Relaxed structures from a DFT study of an adatom of Ti on the Se face on free-standing monolayer WSSe (Janus 2H)

They can include metastable forms and reference structures, such as a clean host or a free molecule. Learned potentials proposed many of the starting structures, and made any amorphous part.

A slab (S36Se36TiW36, charge +2, net moment 2 μB), relaxed in r2SCAN+rVV10:
109
Lattice="19.4011 0 0 -9.7005 16.8018 0 0 0 19" pbc="T T F"
Ti 0.001 0 7.069
Se 0 1.947 8.663
Se 3.266 1.885 8.656
Se 6.487 1.871 8.687
Se 9.701 1.868 8.696
Se 12.915 1.871 8.687
Se 16.136 1.885 8.656
Se -1.631 4.7 8.676
Se 1.632 4.7 8.676
Se 4.865 4.682 8.687
Se 8.089 4.67 8.695
Se 11.313 4.67 8.695
Se 14.537 4.682 8.687
Se -3.237 7.478 8.695
Se 0 7.478 8.694
Se 3.237 7.478 8.695
Se 6.469 7.467 8.696
Se 9.701 7.461 8.695
Se 12.933 7.467 8.696
Se 8.079 10.248 8.687
Se 11.323 10.248 8.687
Se -4.843 10.259 8.695
Se -1.614 10.269 8.701
Se 1.615 10.269 8.701
Se 4.843 10.259 8.695
Se -6.446 13.038 8.676
Se 6.446 13.038 8.676
Se 9.701 13.031 8.656
Se -3.224 13.063 8.694
Se 0 13.065 8.701
Se 3.225 13.063 8.694
Se -8.014 15.829 8.663
Se 8.015 15.828 8.663
Se -4.814 15.865 8.676
Se -1.606 15.866 8.695
Se 1.606 15.866 8.695
Se 4.814 15.865 8.676
W 0 0 10.325
W 3.254 0.02 10.357
W 6.476 0.005 10.387
W 9.701 0.004 10.398
W 12.926 0.005 10.387
W 16.148 0.02 10.357
W 1.644 2.807 10.357
W 4.86 2.805 10.377
W 8.088 2.804 10.395
W 11.314 2.804 10.395
W 14.542 2.805 10.377
W 17.757 2.807 10.357
W 0 5.597 10.38
W 3.243 5.605 10.387
W 6.473 5.602 10.395
W 9.701 5.6 10.399
W 12.929 5.602 10.395
W 16.159 5.605 10.387
W -1.618 8.4 10.398
W 1.619 8.4 10.398
W 4.854 8.399 10.398
W 8.086 8.395 10.395
W 11.316 8.395 10.395
W 14.548 8.399 10.398
W -3.235 11.2 10.398
W 0 11.201 10.402
W 3.236 11.2 10.398
W 6.468 11.191 10.387
W 9.701 11.191 10.377
W 12.934 11.191 10.387
W -4.853 14.003 10.38
W -1.616 14.004 10.398
W 1.617 14.004 10.398
W 4.854 14.003 10.38
W 8.092 13.974 10.357
W 11.31 13.974 10.357
S 0 1.858 11.861
S 3.237 1.869 11.903
S 6.466 1.871 11.919
S 9.701 1.87 11.929
S 12.936 1.871 11.919
S 16.165 1.869 11.903
S -1.621 4.656 11.906
S 1.622 4.656 11.906
S 4.854 4.664 11.919
S 8.085 4.668 11.93
S 11.317 4.668 11.93
S 14.548 4.664 11.919
S -3.236 7.464 11.927
S 0 7.456 11.922
S 3.237 7.464 11.927
S 6.47 7.466 11.929
S 9.701 7.466 11.93
S 12.931 7.466 11.929
S -4.855 10.267 11.927
S -1.619 10.266 11.931
S 1.62 10.266 11.931
S 4.855 10.267 11.927
S 8.089 10.266 11.919
S 11.313 10.266 11.919
S -6.479 13.069 11.906
S -3.243 13.073 11.922
S 0 13.071 11.931
S 3.243 13.073 11.922
S 6.48 13.069 11.906
S 9.701 13.064 11.902
S -8.091 15.873 11.861
S -4.857 15.878 11.906
S -1.618 15.873 11.927
S 1.619 15.873 11.927
S 4.858 15.878 11.906
S 8.092 15.873 11.861

A slab (S36Se36TiW36, net moment 4 μB), relaxed in r2SCAN+rVV10:
109
Lattice="19.4011 0 0 -9.7005 16.8018 0 0 0 19" pbc="T T F"
Ti 0.001 0.001 6.933
Se 0 1.893 8.79
Se 3.245 1.873 8.81
Se 6.475 1.87 8.832
Se 9.703 1.869 8.836
Se 12.931 1.87 8.834
Se 16.159 1.873 8.812
Se -1.623 4.674 8.828
Se 1.624 4.673 8.827
Se 4.856 4.67 8.832
Se 8.087 4.669 8.837
Se 11.317 4.669 8.838
Se 14.547 4.671 8.834
Se -3.235 7.47 8.836
Se 0 7.468 8.834
Se 3.235 7.469 8.835
Se 6.468 7.467 8.837
Se 9.701 7.466 8.838
Se 12.933 7.468 8.838
Se -4.849 10.266 8.835
Se -1.616 10.268 8.836
Se 1.616 10.268 8.836
Se 4.849 10.266 8.836
Se 8.083 10.262 8.833
Se 11.317 10.263 8.833
Se -6.464 13.06 8.827
Se -3.232 13.068 8.833
Se 0.001 13.067 8.836
Se 3.233 13.068 8.834
Se 6.465 13.059 8.828
Se 9.7 13.057 8.811
Se -8.059 15.854 8.789
Se -4.839 15.871 8.826
Se -1.612 15.869 8.834
Se 1.616 15.869 8.835
Se 4.842 15.871 8.828
Se 8.062 15.856 8.789
W 0 -0.001 10.493
W 3.237 0.015 10.518
W 6.471 0.002 10.53
W 9.702 0.001 10.534
W 12.933 0.003 10.531
W 16.167 0.016 10.52
W 1.632 2.794 10.519
W 4.854 2.801 10.527
W 8.087 2.802 10.535
W 11.318 2.802 10.536
W 14.551 2.802 10.529
W 17.771 2.794 10.52
W -3.236 5.602 10.532
W 0.001 5.596 10.526
W 3.237 5.601 10.53
W 6.469 5.601 10.535
W 9.702 5.601 10.538
W 12.934 5.602 10.536
W -4.85 8.402 10.536
W -1.616 8.401 10.534
W 1.617 8.4 10.534
W 4.851 8.4 10.535
W 8.084 8.4 10.536
W 11.317 8.4 10.536
W -3.234 11.202 10.533
W 0 11.201 10.535
W 3.234 11.201 10.534
W 6.467 11.198 10.531
W 9.7 11.199 10.528
W 12.933 11.199 10.53
W -4.853 14.004 10.524
W -1.616 14.002 10.532
W 1.618 14.002 10.533
W 4.854 14.004 10.526
W 8.096 13.993 10.519
W 11.305 13.992 10.519
S 0.002 1.855 12.033
S -8.093 15.874 12.032
S 8.095 15.874 12.033
S 3.236 1.867 12.056
S 6.467 1.868 12.061
S 9.702 1.867 12.065
S 12.937 1.868 12.062
S 16.168 1.867 12.058
S -1.616 4.66 12.054
S 1.618 4.659 12.053
S 4.851 4.664 12.061
S 8.085 4.667 12.066
S 11.318 4.668 12.067
S 14.552 4.666 12.063
S -3.233 7.467 12.064
S 0 7.461 12.06
S 3.233 7.465 12.063
S 6.467 7.467 12.065
S 9.701 7.468 12.067
S 12.934 7.469 12.066
S -4.851 10.27 12.063
S -1.617 10.268 12.064
S 1.617 10.267 12.064
S 4.851 10.269 12.064
S 8.085 10.269 12.062
S 11.315 10.27 12.062
S -6.473 13.072 12.053
S -3.238 13.072 12.059
S 0 13.069 12.064
S 3.239 13.071 12.061
S 6.474 13.072 12.054
S 9.701 13.067 12.056
S -4.855 15.873 12.052
S -1.617 15.869 12.063
S 1.619 15.869 12.064
S 4.858 15.873 12.054

A slab (S36Se36TiW36, net moment 4 μB), relaxed in r2SCAN+rVV10:
109
Lattice="19.4011 0 0 -9.7005 16.8018 0 0 0 19" pbc="T T F"
Ti -1.601 2.81 6.933
Se 0.024 1.853 8.794
Se 3.243 1.868 8.831
Se 6.469 1.866 8.836
Se 9.698 1.866 8.835
Se 12.926 1.869 8.827
Se 16.147 1.854 8.789
Se -1.615 4.693 8.795
Se 1.626 4.672 8.815
Se 4.855 4.669 8.835
Se 8.084 4.667 8.837
Se 11.312 4.669 8.833
Se 14.542 4.673 8.812
Se -3.24 7.473 8.831
Se 0.007 7.473 8.831
Se 3.238 7.469 8.835
Se 6.469 7.467 8.838
Se 9.699 7.468 8.838
Se 12.93 7.47 8.834
Se -4.851 10.269 8.837
Se -1.617 10.267 8.836
Se 1.618 10.268 8.837
Se 4.851 10.266 8.837
Se 8.084 10.264 8.838
Se 11.317 10.266 8.838
Se -6.466 13.065 8.837
Se -3.233 13.067 8.837
Se -0.001 13.067 8.836
Se 3.232 13.065 8.835
Se 6.467 13.061 8.833
Se 9.702 13.061 8.834
Se -8.081 15.858 8.83
Se -4.849 15.867 8.836
Se -1.617 15.867 8.836
Se 1.616 15.867 8.833
Se 4.849 15.858 8.827
Se 8.085 15.856 8.812
W 3.23 0.001 10.528
W 6.467 -0.001 10.534
W 9.701 -0.001 10.533
W 12.939 0.001 10.525
W -1.617 2.799 10.498
W 1.619 2.815 10.524
W 4.853 2.801 10.533
W 8.084 2.8 10.535
W 11.315 2.801 10.53
W 14.55 2.815 10.52
W 0.015 5.594 10.524
W 3.236 5.601 10.531
W 6.469 5.601 10.536
W 9.699 5.601 10.535
W 12.932 5.601 10.529
W 16.153 5.593 10.523
W -1.616 8.395 10.529
W 1.62 8.401 10.533
W 4.852 8.4 10.536
W 8.084 8.4 10.537
W 11.316 8.4 10.536
W 14.548 8.401 10.533
W -6.467 11.2 10.537
W -3.234 11.2 10.535
W 0 11.2 10.535
W 3.234 11.2 10.535
W 6.468 11.198 10.535
W 9.7 11.198 10.536
W -4.85 14 10.535
W -1.616 14.001 10.535
W 1.618 14.001 10.533
W 4.851 13.997 10.53
W 8.084 13.998 10.529
W 11.317 13.997 10.533
W 6.48 16.792 10.519
W 9.688 16.791 10.522
S -0.01 1.871 12.036
S 16.177 1.871 12.034
S -1.617 4.654 12.037
S 3.229 1.869 12.057
S 6.467 1.866 12.064
S 9.703 1.866 12.063
S 12.941 1.87 12.053
S 1.619 4.667 12.061
S 4.85 4.667 12.064
S 8.084 4.666 12.066
S 11.319 4.667 12.062
S 14.549 4.666 12.058
S -3.234 7.459 12.056
S 0.001 7.46 12.057
S 3.234 7.465 12.064
S 6.467 7.466 12.067
S 9.7 7.466 12.067
S 12.934 7.464 12.063
S -4.85 10.266 12.066
S -1.616 10.261 12.062
S 1.617 10.266 12.065
S 4.85 10.267 12.066
S 8.084 10.267 12.067
S 11.317 10.266 12.067
S -6.468 13.068 12.065
S -3.233 13.067 12.065
S 0.001 13.067 12.064
S 3.235 13.069 12.063
S 6.468 13.068 12.062
S 9.699 13.068 12.063
S -8.09 15.87 12.056
S -4.855 15.87 12.062
S -1.616 15.868 12.064
S 1.623 15.871 12.059
S 4.857 15.871 12.053
S 8.083 15.866 12.058

A slab (S36Se36TiW36, net moment 4 μB), relaxed in r2SCAN+rVV10:
109
Lattice="19.4011 0 0 -9.7005 16.8018 0 0 0 19" pbc="T T F"
Ti 6.486 14.928 6.836
Se 0.002 1.866 8.925
Se 3.234 1.867 8.925
Se 6.467 1.867 8.924
Se 9.701 1.867 8.926
Se 12.933 1.866 8.925
Se 16.168 1.865 8.924
Se -1.616 4.664 8.927
Se 1.617 4.667 8.924
Se 4.851 4.667 8.924
Se 8.084 4.667 8.924
Se 11.317 4.667 8.925
Se 14.551 4.664 8.927
Se -3.233 7.467 8.925
Se 0.001 7.467 8.925
Se 3.234 7.467 8.924
Se 6.468 7.467 8.925
Se 9.701 7.467 8.925
Se 12.934 7.467 8.925
Se -4.85 10.268 8.925
Se -1.616 10.268 8.924
Se 1.619 10.269 8.927
Se 4.853 10.267 8.925
Se 8.083 10.267 8.925
Se 11.315 10.269 8.927
Se -6.469 13.069 8.927
Se -3.233 13.068 8.925
Se 0.003 13.069 8.927
Se 3.235 13.069 8.924
Se 6.468 13.093 8.927
Se 9.7 13.069 8.924
Se -8.083 15.87 8.925
Se -4.85 15.868 8.925
Se -1.617 15.868 8.925
Se 1.617 15.87 8.925
Se 4.873 15.856 8.925
Se 8.063 15.855 8.927
W 0.004 0.001 10.63
W 3.235 0 10.624
W 6.467 0 10.623
W 9.699 0 10.624
W 12.931 0.002 10.63
W 16.168 0.008 10.64
W -1.616 2.797 10.626
W 1.618 2.801 10.623
W 4.851 2.8 10.623
W 8.083 2.8 10.623
W 11.317 2.801 10.624
W 14.55 2.797 10.626
W -3.233 5.6 10.624
W 0.001 5.6 10.623
W 3.234 5.6 10.622
W 6.467 5.6 10.623
W 9.7 5.6 10.623
W 12.934 5.6 10.623
W -4.85 8.401 10.623
W -1.616 8.401 10.623
W 1.618 8.4 10.623
W 4.85 8.399 10.623
W 8.085 8.399 10.623
W 11.317 8.4 10.623
W -6.466 11.201 10.624
W -3.233 11.201 10.623
W 0 11.201 10.623
W 3.237 11.202 10.625
W 6.468 11.197 10.63
W 9.698 11.202 10.626
W -8.086 14.003 10.626
W -4.85 14.002 10.623
W -1.617 14.002 10.623
W 1.62 14.004 10.625
W 4.844 13.998 10.64
W 8.092 13.997 10.641
S 0.004 1.866 12.156
S 3.235 1.867 12.153
S 6.467 1.867 12.153
S 9.7 1.867 12.153
S 12.931 1.866 12.156
S 16.168 1.875 12.163
S -1.616 4.667 12.153
S 1.618 4.668 12.153
S 4.851 4.667 12.153
S 8.084 4.667 12.153
S 11.317 4.668 12.154
S 14.551 4.667 12.153
S -3.233 7.467 12.153
S 0.001 7.467 12.152
S 3.234 7.466 12.153
S 6.467 7.466 12.153
S 9.701 7.466 12.153
S 12.935 7.467 12.153
S -4.85 10.267 12.153
S -1.616 10.267 12.153
S 1.618 10.267 12.152
S 4.853 10.264 12.155
S 8.082 10.264 12.156
S 11.317 10.267 12.153
S -6.466 13.069 12.153
S -3.233 13.068 12.153
S 0 13.069 12.153
S 3.227 13.064 12.162
S 6.467 13.064 12.163
S 9.708 13.064 12.163
S -8.082 15.872 12.156
S -4.849 15.868 12.153
S -1.617 15.868 12.154
S 1.615 15.872 12.156
S 4.847 15.87 12.163
S 8.088 15.87 12.164

A slab (S36Se36TiW36, net moment 2 μB), relaxed in r2SCAN+rVV10:
109
Lattice="19.4011 0 0 -9.7005 16.8018 0 0 0 19" pbc="T T F"
Ti 17.735 2.767 7.048
Se 0.087 1.836 8.612
Se 16.067 1.808 8.617
Se -1.599 4.759 8.606
Se 3.26 1.871 8.703
Se 6.474 1.867 8.721
Se 9.694 1.865 8.721
Se 12.908 1.866 8.703
Se 1.638 4.681 8.669
Se 4.863 4.673 8.714
Se 8.084 4.668 8.722
Se 11.305 4.67 8.713
Se 14.527 4.679 8.669
Se -3.244 7.481 8.705
Se 0.015 7.487 8.702
Se 3.245 7.475 8.715
Se 6.471 7.47 8.723
Se 9.698 7.469 8.721
Se 12.927 7.476 8.713
Se -4.851 10.273 8.717
Se -1.616 10.272 8.717
Se 1.62 10.273 8.721
Se 4.851 10.267 8.721
Se 8.085 10.264 8.721
Se 11.317 10.267 8.719
Se -6.461 13.063 8.716
Se -3.232 13.068 8.722
Se -0.002 13.068 8.722
Se 3.229 13.062 8.72
Se 6.464 13.056 8.712
Se 9.705 13.057 8.711
Se -8.074 15.849 8.702
Se 4.834 15.846 8.701
Se 8.083 15.843 8.667
Se -4.845 15.867 8.716
Se -1.617 15.867 8.722
Se 1.608 15.864 8.716
W -1.616 2.799 10.285
W 3.23 0.005 10.401
W 6.466 0 10.419
W 9.7 0 10.42
W 12.935 0 10.402
W 1.627 2.832 10.382
W 4.856 2.806 10.413
W 8.084 2.802 10.422
W 11.312 2.802 10.413
W 14.539 2.827 10.382
W 0.031 5.595 10.384
W 3.237 5.602 10.405
W 6.471 5.604 10.421
W 9.699 5.603 10.419
W 12.931 5.602 10.401
W 16.145 5.584 10.382
W -4.854 8.405 10.411
W -1.614 8.394 10.402
W 1.624 8.402 10.413
W 4.856 8.403 10.42
W 8.086 8.402 10.422
W 11.315 8.402 10.418
W -6.467 11.201 10.418
W -3.234 11.2 10.418
W 0 11.2 10.419
W 3.235 11.2 10.421
W 6.468 11.198 10.418
W 9.701 11.199 10.417
W -8.082 13.996 10.41
W -4.851 14.002 10.417
W -1.617 14.001 10.422
W 1.616 14.001 10.419
W 4.85 13.996 10.411
W 8.084 14 10.399
W 6.482 16.78 10.377
W 9.677 16.79 10.377
S -0.029 1.889 11.861
S 3.22 1.876 11.927
S 6.465 1.868 11.949
S 9.703 1.868 11.95
S 12.948 1.873 11.928
S 16.197 1.884 11.86
S -1.612 4.628 11.862
S 1.616 4.666 11.929
S 4.848 4.671 11.944
S 11.323 4.67 11.942
S 14.551 4.667 11.925
S -3.233 7.445 11.923
S 0.002 7.451 11.928
S 3.236 7.463 11.944
S 12.936 7.463 11.94
S -4.849 10.265 11.948
S -1.617 10.256 11.942
S 1.617 10.265 11.948
S 11.318 10.268 11.948
S -6.469 13.07 11.947
S -3.235 13.067 11.949
S 3.236 13.07 11.948
S 6.472 13.072 11.94
S 9.697 13.072 11.939
S -8.102 15.88 11.921
S -4.861 15.874 11.942
S 1.624 15.872 11.944
S 4.863 15.878 11.926
S 8.085 15.872 11.921
S 8.085 4.669 11.952
S 6.469 7.469 11.952
S 9.703 7.468 11.951
S 4.852 10.269 11.951
S 8.085 10.27 11.95
S 0 13.067 11.951
S -1.618 15.869 11.951

A slab (S36Se36TiW36, charge +1, net moment 3 μB), relaxed in r2SCAN+rVV10:
109
Lattice="19.4011 0 0 -9.7005 16.8018 0 0 0 19" pbc="T T F"
Ti 9.7 16.798 7.002
Se 0.001 1.938 8.718
Se 3.255 1.879 8.733
Se 16.147 1.879 8.733
Se 9.701 13.044 8.733
Se -8.023 15.833 8.72
Se 8.024 15.833 8.721
Se 6.48 1.87 8.76
Se 9.701 1.868 8.767
Se 12.922 1.87 8.76
Se -1.628 4.688 8.753
Se 1.629 4.688 8.753
Se 4.86 4.677 8.76
Se 8.088 4.669 8.766
Se 11.315 4.669 8.766
Se 14.542 4.677 8.76
Se -3.235 7.474 8.766
Se 0.001 7.474 8.765
Se 3.237 7.474 8.766
Se 6.469 7.467 8.767
Se 9.701 7.464 8.767
Se 12.934 7.467 8.767
Se -4.845 10.263 8.766
Se -1.615 10.269 8.769
Se 1.616 10.269 8.769
Se 4.847 10.263 8.766
Se 8.081 10.255 8.76
Se 11.322 10.255 8.76
Se -6.454 13.048 8.753
Se 6.456 13.047 8.753
Se -3.227 13.065 8.765
Se 0.001 13.067 8.769
Se 3.229 13.065 8.765
Se -4.826 15.868 8.753
Se -1.609 15.867 8.766
Se 1.611 15.867 8.766
Se 4.827 15.868 8.753
W 0.001 0 10.387
W 3.245 0.019 10.437
W 16.157 0.019 10.437
W 1.639 2.801 10.436
W 17.763 2.801 10.436
W 8.095 13.982 10.437
W 11.308 13.982 10.437
W 6.473 0.004 10.46
W 9.701 0.002 10.467
W 12.929 0.004 10.46
W 4.856 2.804 10.451
W 8.087 2.803 10.465
W 11.315 2.803 10.465
W 14.546 2.803 10.451
W 0.001 5.597 10.453
W 3.24 5.604 10.46
W 6.471 5.602 10.465
W 9.701 5.601 10.467
W 12.931 5.601 10.465
W 16.162 5.604 10.46
W -4.851 8.4 10.467
W -1.617 8.4 10.467
W 1.619 8.4 10.466
W 4.853 8.4 10.467
W 8.086 8.398 10.465
W 11.317 8.398 10.465
W -3.234 11.201 10.467
W 0.001 11.201 10.469
W 3.235 11.201 10.466
W 6.468 11.195 10.46
W 9.701 11.195 10.451
W 12.935 11.195 10.46
W -4.853 14.003 10.453
W -1.616 14.003 10.466
W 1.617 14.003 10.466
W 4.854 14.003 10.453
S 0.001 1.848 11.935
S -8.1 15.878 11.936
S 8.101 15.878 11.936
S 3.236 1.868 11.978
S 6.466 1.87 11.99
S 9.701 1.869 11.997
S 12.936 1.87 11.99
S 16.166 1.868 11.978
S -1.618 4.657 11.98
S 1.619 4.657 11.98
S 4.853 4.664 11.99
S 8.085 4.668 11.998
S 11.317 4.668 11.998
S 14.55 4.664 11.99
S -3.234 7.465 11.996
S 0.001 7.459 11.992
S 3.235 7.465 11.996
S 6.469 7.467 11.998
S 9.701 7.467 11.998
S 12.933 7.467 11.998
S -4.852 10.268 11.996
S -1.617 10.267 11.998
S 1.619 10.267 11.998
S 4.854 10.268 11.996
S 8.088 10.268 11.99
S 11.315 10.268 11.99
S -6.476 13.072 11.98
S -3.24 13.072 11.992
S 0.001 13.07 11.998
S 3.241 13.072 11.992
S 6.477 13.072 11.98
S 9.701 13.066 11.978
S -4.857 15.875 11.98
S -1.618 15.871 11.996
S 1.619 15.871 11.996
S 4.859 15.875 11.98

A slab (S36Se36TiW36, charge +1, net moment 3 μB), relaxed in r2SCAN+rVV10:
109
Lattice="19.4011 0 0 -9.7005 16.8018 0 0 0 19" pbc="T T F"
Ti 17.784 0.934 6.926
Se 3.243 1.866 8.823
Se 6.471 1.866 8.822
Se 9.699 1.866 8.823
Se 12.926 1.866 8.825
Se -1.617 4.667 8.838
Se 1.62 4.675 8.824
Se 4.853 4.669 8.82
Se 8.085 4.667 8.82
Se 11.315 4.669 8.822
Se 14.548 4.676 8.825
Se -3.233 7.468 8.831
Se 0 7.468 8.83
Se 3.234 7.47 8.823
Se 6.467 7.468 8.82
Se 9.701 7.467 8.82
Se 12.934 7.47 8.824
Se -4.848 10.268 8.827
Se -1.616 10.267 8.83
Se 1.616 10.268 8.827
Se 4.848 10.266 8.823
Se 8.084 10.265 8.82
Se 11.32 10.266 8.822
Se -6.465 13.067 8.828
Se -3.232 13.067 8.828
Se 0.001 13.067 8.829
Se 3.233 13.068 8.829
Se 6.462 13.061 8.824
Se 9.707 13.06 8.823
Se -8.083 15.868 8.836
Se -4.848 15.867 8.828
Se -1.615 15.867 8.826
Se 1.617 15.868 8.829
Se 4.851 15.868 8.837
Se -0.013 1.859 8.854
Se 16.183 1.859 8.854
Se 8.084 15.885 8.853
W 3.235 0.001 10.527
W 6.469 0.001 10.524
W 9.7 0.001 10.525
W 12.935 0.002 10.529
W 1.631 2.807 10.521
W 4.855 2.802 10.52
W 8.085 2.802 10.521
W 11.315 2.802 10.522
W 14.538 2.808 10.522
W 0.002 5.6 10.53
W 3.238 5.603 10.521
W 6.469 5.602 10.519
W 9.699 5.602 10.519
W 12.931 5.603 10.522
W 16.166 5.599 10.531
W -4.852 8.401 10.526
W -1.616 8.4 10.529
W 1.619 8.4 10.525
W 4.852 8.4 10.521
W 8.084 8.399 10.519
W 11.316 8.4 10.521
W -6.467 11.199 10.524
W -3.233 11.201 10.527
W 0.001 11.201 10.528
W 3.235 11.2 10.525
W 6.467 11.197 10.521
W 9.701 11.197 10.52
W -8.084 14 10.527
W -4.849 14.001 10.527
W -1.616 14.002 10.527
W 1.618 14.002 10.528
W 4.852 14 10.529
W 8.085 13.987 10.52
W -1.616 2.816 10.559
W -9.685 16.793 10.557
W 6.454 16.793 10.559
S 0.016 1.874 12.067
S 3.24 1.874 12.055
S 6.469 1.87 12.053
S 9.7 1.87 12.053
S 12.93 1.874 12.056
S 16.155 1.874 12.068
S -1.616 4.682 12.074
S 1.626 4.667 12.055
S 4.855 4.669 12.051
S 8.084 4.669 12.051
S 11.314 4.669 12.052
S 14.542 4.667 12.057
S -3.237 7.468 12.058
S 0.004 7.468 12.058
S 3.238 7.467 12.053
S 6.469 7.467 12.05
S 9.699 7.467 12.051
S 12.93 7.468 12.054
S -4.852 10.267 12.056
S -1.616 10.268 12.058
S 1.619 10.266 12.056
S 4.852 10.265 12.053
S 8.084 10.264 12.051
S 11.316 10.265 12.053
S -6.467 13.065 12.056
S -3.233 13.068 12.057
S 0.001 13.068 12.058
S 3.235 13.065 12.057
S 6.472 13.06 12.055
S 9.698 13.06 12.054
S -8.068 15.86 12.071
S -4.847 15.87 12.056
S -1.616 15.87 12.056
S 1.615 15.871 12.057
S 4.838 15.86 12.073
S 8.085 15.852 12.067

A slab (S36Se36TiW36, charge +1, net moment 1 μB), relaxed in r2SCAN+rVV10:
109
Lattice="19.4011 0 0 -9.7005 16.8018 0 0 0 19" pbc="T T F"
Ti -9.681 16.775 7.069
Se -0.004 1.969 8.619
Se 8.039 15.824 8.646
Se 3.252 1.877 8.659
Se 6.481 1.868 8.687
Se 9.701 1.868 8.695
Se 12.921 1.869 8.689
Se 16.148 1.881 8.662
Se -1.63 4.693 8.684
Se 1.628 4.696 8.679
Se 4.86 4.677 8.687
Se 8.088 4.669 8.696
Se 11.315 4.669 8.697
Se 14.541 4.678 8.692
Se -3.236 7.475 8.698
Se -0.001 7.476 8.695
Se 3.236 7.476 8.695
Se 6.469 7.468 8.697
Se 9.702 7.464 8.699
Se 12.933 7.467 8.7
Se -4.845 10.261 8.699
Se -1.615 10.268 8.701
Se 1.616 10.269 8.699
Se 4.847 10.262 8.696
Se 8.083 10.254 8.693
Se 11.321 10.254 8.695
Se -6.453 13.042 8.685
Se 6.456 13.044 8.681
Se 9.703 13.042 8.664
Se -3.228 13.063 8.696
Se 0.001 13.066 8.698
Se 3.23 13.066 8.694
Se -8.03 15.817 8.662
Se -4.826 15.866 8.682
Se -1.608 15.866 8.693
Se 1.612 15.867 8.693
Se 4.833 15.872 8.684
W 0.002 0.002 10.32
W 3.246 0.02 10.367
W 6.474 0.002 10.387
W 9.702 0.001 10.395
W 12.929 0.003 10.389
W 16.161 0.028 10.372
W 1.635 2.808 10.358
W 4.855 2.802 10.376
W 8.086 2.802 10.393
W 11.315 2.802 10.395
W 14.546 2.803 10.38
W 17.76 2.806 10.368
W 0 5.599 10.383
W 3.239 5.604 10.388
W 6.471 5.601 10.394
W 9.701 5.599 10.399
W 12.93 5.601 10.397
W 16.162 5.605 10.393
W -1.617 8.401 10.398
W 1.618 8.401 10.397
W 4.853 8.4 10.397
W 8.085 8.396 10.398
W 11.316 8.396 10.4
W 14.55 8.399 10.401
W -3.233 11.2 10.398
W 0.001 11.202 10.399
W 3.235 11.201 10.396
W 6.468 11.194 10.391
W 9.701 11.196 10.387
W 12.935 11.192 10.394
W -4.853 14.002 10.385
W -1.616 14.003 10.396
W 1.618 14.003 10.395
W 4.856 14.003 10.382
W 8.097 13.976 10.366
W 11.308 13.971 10.371
S 0.001 1.854 11.861
S 3.233 1.87 11.902
S 6.464 1.869 11.917
S 9.7 1.868 11.926
S 12.936 1.868 11.92
S 16.165 1.871 11.911
S -1.618 4.659 11.913
S 1.619 4.657 11.908
S 4.851 4.661 11.917
S 8.083 4.665 11.927
S 11.316 4.665 11.929
S 14.549 4.663 11.922
S -3.234 7.465 11.929
S 0.001 7.46 11.923
S 3.235 7.464 11.926
S 6.468 7.464 11.928
S 9.7 7.464 11.931
S 12.933 7.465 11.931
S -4.851 10.267 11.93
S -1.616 10.268 11.93
S 1.619 10.268 11.928
S 4.853 10.268 11.926
S 8.086 10.266 11.923
S 11.315 10.266 11.925
S -6.472 13.068 11.914
S -3.239 13.073 11.922
S 0.002 13.071 11.927
S 3.243 13.073 11.92
S 6.476 13.07 11.91
S 9.699 13.065 11.916
S -8.096 15.875 11.866
S -4.857 15.876 11.908
S -1.617 15.871 11.924
S 1.619 15.871 11.925
S 4.86 15.876 11.908
S 8.1 15.876 11.865

A slab (S36Se36TiW36, charge +1, net moment 5 μB), relaxed in r2SCAN+rVV10:
109
Lattice="19.4011 0 0 -9.7005 16.8018 0 0 0 19" pbc="T T F"
Ti 0.047 0.04 7.037
Se -0.018 1.979 8.613
Se -8.008 15.798 8.616
Se 8.028 15.831 8.635
Se 3.25 1.874 8.673
Se 6.475 1.866 8.715
Se 9.7 1.869 8.725
Se 12.925 1.87 8.72
Se 16.146 1.882 8.682
Se -1.629 4.691 8.71
Se 1.624 4.691 8.706
Se 4.855 4.677 8.716
Se 8.088 4.667 8.727
Se 11.312 4.667 8.73
Se 14.541 4.678 8.723
Se -3.239 7.472 8.73
Se -0.002 7.479 8.724
Se 3.237 7.474 8.724
Se 6.466 7.465 8.727
Se 9.7 7.465 8.731
Se 12.935 7.465 8.731
Se -4.847 10.263 8.73
Se -1.614 10.267 8.73
Se 1.615 10.268 8.728
Se 4.848 10.266 8.725
Se 8.085 10.253 8.723
Se 11.318 10.252 8.725
Se -6.453 13.041 8.711
Se 6.459 13.048 8.71
Se 9.705 13.042 8.687
Se -3.229 13.06 8.723
Se 0.001 13.068 8.727
Se 3.233 13.064 8.721
Se -4.826 15.865 8.705
Se -1.608 15.863 8.722
Se 1.611 15.866 8.723
Se 4.831 15.873 8.708
W 0.013 0.014 10.301
W 3.231 0.01 10.378
W 9.701 0.004 10.425
W 12.926 0 10.417
W 16.167 0.026 10.388
W 1.634 2.794 10.38
W 4.85 2.804 10.403
W 8.079 2.797 10.423
W 11.317 2.798 10.426
W 14.547 2.807 10.412
W 17.753 2.803 10.394
W -3.235 5.601 10.423
W -0.002 5.605 10.411
W 3.232 5.602 10.417
W 6.471 5.596 10.424
W 9.699 5.603 10.43
W 12.926 5.598 10.429
W -4.852 8.404 10.432
W -1.621 8.399 10.429
W 1.621 8.399 10.426
W 4.851 8.405 10.427
W 8.078 8.393 10.428
W 11.321 8.392 10.431
W -3.229 11.197 10.428
W 0.001 11.206 10.429
W 3.231 11.2 10.425
W 6.472 11.193 10.42
W 9.702 11.2 10.416
W 12.93 11.191 10.424
W -4.852 14.004 10.41
W -1.62 13.999 10.424
W 1.623 13.999 10.424
W 4.857 14.009 10.408
W 8.102 13.976 10.394
W 11.312 13.969 10.4
W -3.225 16.799 10.415
S -0.003 1.842 11.873
S 3.229 1.86 11.921
S 6.455 1.864 11.945
S 16.165 1.862 11.935
S 1.612 4.648 11.932
S -1.613 4.656 11.942
S 4.846 4.661 11.946
S -6.471 13.071 11.943
S 3.247 13.073 11.949
S 6.479 13.075 11.936
S 9.699 13.069 11.941
S -8.113 15.877 11.873
S -4.867 15.878 11.93
S 4.867 15.88 11.932
S 8.121 15.886 11.868
S 9.697 1.868 11.956
S 12.939 1.865 11.95
S 8.083 4.662 11.958
S 11.312 4.662 11.961
S 14.549 4.665 11.954
S -3.236 7.463 11.96
S 0.001 7.463 11.953
S 3.236 7.462 11.956
S 6.462 7.461 11.958
S 9.698 7.467 11.962
S 12.936 7.463 11.963
S -4.851 10.272 11.961
S -1.613 10.267 11.961
S 1.617 10.266 11.958
S 4.852 10.273 11.957
S 8.088 10.266 11.953
S 11.311 10.264 11.956
S -3.242 13.071 11.952
S 0.002 13.073 11.957
S -1.617 15.867 11.954
S 1.618 15.867 11.954
